Relaxed structures from a DFT study of the aqueous equilibrium [Mn(NH3)(H2O)5]²⁺ ⇌ [Mn(NH3)(OH)(H2O)4]⁺ + H⁺

They can include metastable forms and fragments. Learned potentials proposed many of the starting structures.

A dissolved species (13 H, 1 Mn, 1 N and 5 O atoms, charge +2, sextet), relaxed in B3LYP-D4 in a continuum of water:
20
pbc="F F F"
Mn 0.053 -0.103 -0.046
N -1.793 1.108 0.141
H -2.64 0.553 -0.013
H -1.825 1.874 -0.538
H -1.893 1.538 1.065
O 1.114 1.501 -1.173
O 1.862 -1.39 -0.267
O -0.572 -1.002 -1.998
O 0.99 0.622 1.851
O -0.866 -1.815 1.042
H 0.871 2.422 -0.984
H 2.085 1.483 -1.158
H 2.132 -1.622 -1.17
H 2.674 -1.101 0.181
H -1.324 -1.616 -1.976
H -0.77 -0.379 -2.716
H 0.525 0.41 2.676
H 1.183 1.572 1.902
H -1.545 -1.614 1.707
H -0.26 -2.44 1.472

A dissolved species (15 H, 1 Mn, 1 N and 6 O atoms, charge +2, sextet), relaxed in B3LYP-D4 in a continuum of water:
23
pbc="F F F"
Mn 0.05 0.168 -0.01
N -1.453 -1.199 0.848
H -1.658 -0.984 1.828
H -2.348 -1.158 0.352
H -1.156 -2.178 0.824
O 1.657 -0.761 1.509
O -1.056 0.008 -2.171
O 0.257 1.53 1.852
O 1.156 -1.485 -1.2
O 1.535 1.486 -0.977
O -1.487 1.888 -0.282
H 2.577 -0.667 1.214
H 1.549 -1.71 1.677
H -0.462 0.076 -2.936
H -1.545 -0.819 -2.311
H -0.539 1.925 2.24
H 0.667 1.007 2.56
H 1.573 -2.192 -0.683
H 0.648 -1.935 -1.893
H 2.351 1.072 -1.299
H 1.816 2.276 -0.489
H -2.145 2.023 0.418
H -1.989 1.628 -1.072

A dissolved species (13 H, 1 Mn, 1 N and 5 O atoms, charge +2, sextet), relaxed in B3LYP-D4 in a continuum of water:
20
pbc="F F F"
Mn 0.016 0.005 0.027
N -0.838 -2.037 -0.034
H -0.328 -2.685 0.574
H -1.816 -2.069 0.267
H -0.812 -2.444 -0.973
O -1.318 0.648 -1.645
O 0.742 2.12 -0.075
O -1.329 0.74 1.649
O 1.65 -0.61 -1.375
O 1.457 -0.455 1.67
H -1.52 1.597 -1.696
H -2.172 0.197 -1.746
H 1.221 2.376 -0.881
H 1.306 2.411 0.66
H -1.865 0.074 2.11
H -1.949 1.449 1.414
H 1.372 -0.945 -2.243
H 2.335 0.051 -1.565
H 1.458 0.133 2.443
H 2.39 -0.557 1.421

A dissolved species (11 H, 1 Mn, 1 N and 4 O atoms, charge +2, sextet), relaxed in B3LYP-D4 in a continuum of water:
17
pbc="F F F"
Mn -0.083 0.004 0.032
N 0.437 -0.966 1.901
H -0.004 -1.885 2.002
H 1.447 -1.123 1.984
H 0.163 -0.42 2.723
O -0.347 -1.908 -1.033
O -2.113 0.429 -0.546
O -0.016 2.033 0.876
O 1.557 0.493 -1.283
H 0.348 -2.577 -0.922
H 1.78 1.423 -1.449
H -2.509 -0.043 -1.297
H -0.07 2.788 0.267
H 1.635 0.038 -2.138
H -0.523 -1.875 -1.988
H 0.717 2.241 1.48
H -2.42 1.348 -0.611

A dissolved species with 12 outer waters (37 H, 1 Mn, 1 N and 17 O atoms, charge +2, sextet), relaxed in B3LYP-D4 in a continuum of water:
56
pbc="F F F"
Mn 0.294 0.252 -0.503
N -1.642 1.347 -0.336
H -2.461 0.781 -0.581
H -1.651 2.162 -0.953
H -1.804 1.695 0.611
O 1.409 1.995 -1.281
O 2.25 -0.871 -0.618
O -0.219 -0.298 -2.644
O 0.873 0.803 1.59
O -0.575 -1.678 0.247
H 0.841 2.686 -1.708
H 1.897 2.44 -0.552
H 2.424 -1.1 -1.566
H 2.182 -1.718 -0.118
H -0.854 -1.052 -2.617
H -0.692 0.425 -3.125
H 0.086 0.939 2.173
H 1.421 1.619 1.6
H -1.305 -1.564 0.904
H 0.118 -2.256 0.649
O -0.216 3.749 -2.568
H -0.795 3.111 -3.045
H -0.811 4.246 -1.987
O -0.103 -1.022 4.903
H -0.616 -0.398 4.338
H -0.657 -1.814 4.967
O -1.358 0.72 3.13
H -1.984 0.157 2.611
H -1.871 1.48 3.443
O 4.323 0.555 0.551
H 3.614 0.011 0.132
H 4.57 0.068 1.352
O 2.062 -1.187 3.154
H 1.349 -1.239 3.832
H 1.763 -0.446 2.58
O 1.668 -2.899 1.135
H 1.866 -2.403 1.977
H 1.927 -3.821 1.275
O 2.321 -1.144 -3.313
H 2.312 -2.03 -3.704
H 1.376 -0.869 -3.266
O 2.744 2.7 1.023
H 3.453 2.012 0.932
H 3.161 3.492 1.393
O -2.801 -1.091 1.699
H -3.263 -1.765 2.218
H -3.331 -0.968 0.869
O -3.91 -0.763 -0.766
H -3.366 -1.386 -1.302
H -4.833 -0.991 -0.948
O -1.616 1.732 -3.857
H -1.589 1.769 -4.827
H -2.558 1.656 -3.634
O -1.964 -2.299 -1.994
H -2.018 -3.211 -2.316
H -1.437 -2.322 -1.158

A dissolved species with 12 outer waters (39 H, 1 Mn, 1 N and 18 O atoms, charge +2, sextet), relaxed in B3LYP-D4 in a continuum of water:
59
pbc="F F F"
Mn 0.488 0.562 0.111
N -1.282 -0.707 0.656
H -1.383 -0.782 1.67
H -2.149 -0.296 0.306
H -1.249 -1.662 0.296
O 1.426 -1.914 3.111
O -0.234 0.565 -1.994
O 1.022 0.607 2.302
O 1.857 -1.147 -0.359
O 2.246 1.879 -0.371
O -0.749 2.398 0.524
H 2.301 -1.925 2.668
H 0.874 -2.557 2.604
H 0.366 0.879 -2.721
H -0.586 -0.316 -2.277
H 0.295 1.067 2.787
H 1.078 -0.322 2.665
H 2.531 -1.349 0.336
H 1.379 -1.988 -0.573
H 2.763 1.451 -1.089
H 2.85 1.867 0.406
H -1.033 2.37 1.467
H -1.566 2.326 -0.02
O -1.439 -1.83 -2.516
H -1.537 -2.108 -3.439
H -2.342 -1.531 -2.225
O -3.802 -0.744 -1.74
H -3.497 0.18 -1.561
H -4.157 -1.065 -0.897
O -2.657 1.741 -1.381
H -1.817 1.428 -1.787
H -3.013 2.44 -1.978
O -1.182 1.938 3.2
H -1.227 2.594 3.912
H -1.923 1.301 3.361
O 3.334 0.149 -2.27
H 2.876 -0.494 -1.677
H 4.249 -0.154 -2.358
O 0.303 -3.275 -0.993
H 0.65 -4.02 -1.506
H -0.379 -2.84 -1.565
O 1.5 1.294 -3.931
H 1.663 2.249 -3.972
H 2.278 0.918 -3.456
O -3.764 3.704 -2.983
H -3.759 3.478 -3.927
H -3.295 4.552 -2.935
O -3.191 0.117 3.526
H -3.656 -0.033 2.687
H -2.856 -0.759 3.776
O -0.094 -3.756 1.708
H -0.021 -3.61 0.736
H -1.041 -3.681 1.902
O 3.735 -1.392 1.603
H 4.599 -1.805 1.457
H 3.906 -0.437 1.779
O 3.595 1.341 1.987
H 2.675 1.199 2.322
H 4.043 1.904 2.635

A dissolved species (12 H, 1 Mn, 1 N and 5 O atoms, charge +1, sextet), relaxed in B3LYP-D4 in a continuum of water:
19
pbc="F F F"
Mn 0.206 0.156 0.234
N 0.995 1.305 -1.531
H 0.329 2.007 -1.865
H 1.209 0.706 -2.333
H 1.859 1.808 -1.311
O 1.478 0.655 1.728
O -1.44 -0.572 -1.214
O 1.306 -1.739 -0.452
O -1.343 1.793 0.665
O -1.002 -1.181 1.682
H -1.133 -1.006 -2.026
H -1.292 2.168 1.559
H -0.664 -1.132 2.591
H 2.09 1.377 1.53
H 2 -2.036 0.159
H -2.086 -1.187 -0.831
H -0.994 -2.127 1.465
H 0.753 -2.522 -0.604
H -2.27 1.529 0.554

A dissolved species (10 H, 1 Mn, 1 N and 4 O atoms, charge +1, sextet), relaxed in B3LYP-D4 in a continuum of water:
16
pbc="F F F"
Mn 0.302 -0.344 0.177
N -0.148 0.731 -1.688
H -0.932 1.381 -1.576
H -0.402 0.103 -2.456
H 0.643 1.291 -2.02
O 1.811 -1.614 0.4
O -1.155 0.041 1.785
O -1.15 -2.018 -0.315
O 1.33 1.48 1.062
H 2.648 -1.242 0.709
H -1.205 0.929 2.174
H -2.074 -0.244 1.656
H -2.039 -1.761 -0.608
H -0.835 -2.648 -0.983
H 0.937 2.344 0.856
H 2.269 1.57 0.828

A dissolved species (8 H, 1 Mn, 1 N and 3 O atoms, charge +1, sextet), relaxed in B3LYP-D4 in a continuum of water:
13
pbc="F F F"
Mn 0.397 -0.135 -0.352
N -1.681 -0.622 -0.011
H -2.291 -0.297 -0.768
H -1.842 -1.63 0.078
H -2.038 -0.196 0.851
O 1.633 -0.784 -1.71
O 1.235 -0.358 1.635
O 0.428 2.035 -0.404
H 1.991 -0.957 1.751
H -0.22 2.52 0.132
H 1.333 -1.491 -2.299
H 0.426 2.466 -1.275
H 0.63 -0.551 2.371

A dissolved species (12 H, 1 Mn, 1 N and 5 O atoms, charge +1, sextet), relaxed in B3LYP-D4 in a continuum of water:
19
pbc="F F F"
Mn 0.206 -0.02 -0.257
N -0.813 -0.286 1.724
H -0.161 -0.547 2.469
H -1.535 -1.011 1.708
H -1.276 0.572 2.036
O 1.181 0.001 -2.028
O -1.858 -0.432 -1.195
O 2.04 0.653 0.968
O 0.811 -2.231 -0.045
O -0.44 2.199 -0.255
H 1.149 0.839 -2.508
H -1.812 -0.749 -2.112
H -2.445 -1.058 -0.741
H 1.875 1.277 1.693
H 2.736 1.068 0.433
H 1.068 -2.652 -0.882
H 0.172 -2.84 0.358
H -1.165 2.396 -0.87
H 0.267 2.819 -0.496

A dissolved species (12 H, 1 Mn, 1 N and 5 O atoms, charge +1, sextet), relaxed in B3LYP-D4 in a continuum of water:
19
pbc="F F F"
Mn -0.173 -0.288 -0.304
N 1.938 -0.617 0.406
H 2.371 -1.426 -0.047
H 2.546 0.183 0.209
H 1.999 -0.785 1.413
O -1.108 -1.411 1.458
O -0.152 1.489 1.152
O -2.302 0.486 -0.683
O -0.419 -1.782 -1.653
O 0.43 1.297 -1.848
H -1.018 -2.377 1.42
H 0.555 1.756 1.758
H 0.892 0.958 -2.631
H -2.879 0.551 0.095
H 0.342 -2.37 -1.756
H 0.987 2.019 -1.515
H -0.879 2.116 1.29
H -2.344 1.36 -1.102
H -0.785 -1.161 2.339

A dissolved species with 12 outer waters (36 H, 1 Mn, 1 N and 17 O atoms, charge +1, sextet), relaxed in B3LYP-D4 in a continuum of water:
55
pbc="F F F"
Mn 0.982 0.862 -0.719
N 1.663 1.836 -2.631
H 1.758 2.85 -2.535
H 1.018 1.674 -3.409
H 2.574 1.487 -2.936
O 2.619 1.49 0.464
O -0.756 -0.046 -1.864
O 2.103 -1.089 -1.288
O -0.292 2.646 -0.21
O 0.177 -0.326 1.069
H -0.595 -0.116 -2.84
H -0.456 2.821 0.748
H 0.78 -0.123 1.826
H 2.871 2.42 0.384
H 2.997 -1.009 -0.867
H -1.14 -0.914 -1.587
H 0.279 -1.288 0.881
H 1.645 -1.842 -0.849
H -1.195 2.478 -0.565
O 4.419 -0.306 -0.128
H 3.814 0.453 0.157
H 4.693 -0.742 0.693
O -2.327 0.649 1.653
H -2.081 1.524 2.023
H -1.452 0.238 1.45
O -2.782 1.624 -0.973
H -2.788 1.269 -0.056
H -2.184 1 -1.443
O 2.013 0.666 2.808
H 2.348 1.055 1.917
H 2.735 0.131 3.167
O -1.941 -2.376 -1.032
H -2.657 -2.102 -0.393
H -2.374 -2.91 -1.714
O 2.298 -1.262 -4.009
H 2.438 -2.185 -4.268
H 2.258 -1.271 -3.02
O -3.807 -1.536 0.707
H -3.906 -2.184 1.441
H -3.423 -0.734 1.117
O 0.469 -2.853 0.062
H -0.436 -2.865 -0.341
H 0.587 -3.698 0.519
O -0.142 -0.171 -4.499
H -0.7 -0.755 -5.034
H 0.734 -0.63 -4.429
O 0.779 2.557 4.288
H 0.411 2.137 5.08
H 1.278 1.838 3.819
O -4.086 -3.456 2.696
H -4.843 -3.294 3.282
H -3.321 -3.48 3.292
O -1.097 3.044 2.398
H -1.515 3.902 2.565
H -0.443 2.91 3.134
